Relaxed point defects in AgTlZn2Se4 (I-42m)

Each is one defect in a periodic cell, named by the atoms that it adds and removes. Nearby atoms may have rearranged, and its site needn't be the most stable one. Unless it was free, the lattice is the bulk crystal's, which may come from another functional.

One Tl vacancy (Ag8Se32Tl7Zn16, net moment 0.9 μB), relaxed in r2SCAN:
63
Lattice="-11.7512 0 0 0 -11.7512 0 17.6268 17.6268 11.9449" pbc="T T T"
Ag 0 0 0.038
Tl -2.867 -8.884 0.115
Ag -5.875 -5.876 0.094
Tl -8.883 -2.868 0.115
Se -1.475 -1.475 1.609
Se 1.475 1.474 1.609
Se -7.335 -7.335 1.705
Se -1.382 -7.309 1.664
Se -4.416 -4.417 1.705
Se 1.382 -4.443 1.664
Se -7.309 -1.383 1.664
Se -4.442 1.382 1.664
Zn -2.899 -5.88 3.011
Zn 2.899 -5.872 3.011
Zn -5.88 -2.899 3.011
Zn 0.055 -2.84 3.018
Zn 2.84 -0.055 3.018
Zn -2.839 0.055 3.018
Zn -0.055 2.839 3.018
Zn -5.871 2.898 3.011
Se -1.432 -4.381 4.339
Se 4.336 -4.336 4.349
Se -4.381 -1.432 4.339
Se 4.381 1.432 4.339
Se -4.336 4.336 4.349
Se 1.432 4.38 4.339
Se 1.243 -1.243 4.373
Se -1.243 1.242 4.373
Ag -3.161 -3.161 5.785
Ag 2.768 -2.768 5.802
Ag -2.767 2.767 5.802
Ag 3.161 3.16 5.785
Tl 5.876 0 6.043
Tl 0 5.875 6.043
Tl 5.876 5.875 5.963
Se 0.868 0.868 7.628
Se 7.44 1.511 7.604
Se 10.24 4.311 7.604
Se 1.511 7.44 7.604
Se 4.311 10.24 7.604
Se 10.883 10.883 7.628
Se 4.385 4.384 7.666
Se 7.367 7.366 7.666
Zn 11.669 2.779 8.974
Zn 5.907 2.891 8.965
Zn 8.86 5.844 8.965
Zn 2.892 5.906 8.965
Zn 5.845 8.859 8.965
Zn 11.833 8.971 8.974
Zn 2.78 11.669 8.974
Zn 8.972 11.833 8.974
Se 13.158 4.346 10.209
Se 10.344 7.405 10.209
Se 7.405 10.344 10.209
Se 4.346 13.158 10.209
Se 7.314 4.437 10.306
Se 4.437 7.314 10.306
Se 13.241 10.261 10.497
Se 10.261 13.241 10.497
Ag 11.751 5.875 11.845
Ag 5.876 11.751 11.845
Tl 8.832 8.832 11.921
Tl 14.67 14.67 11.921
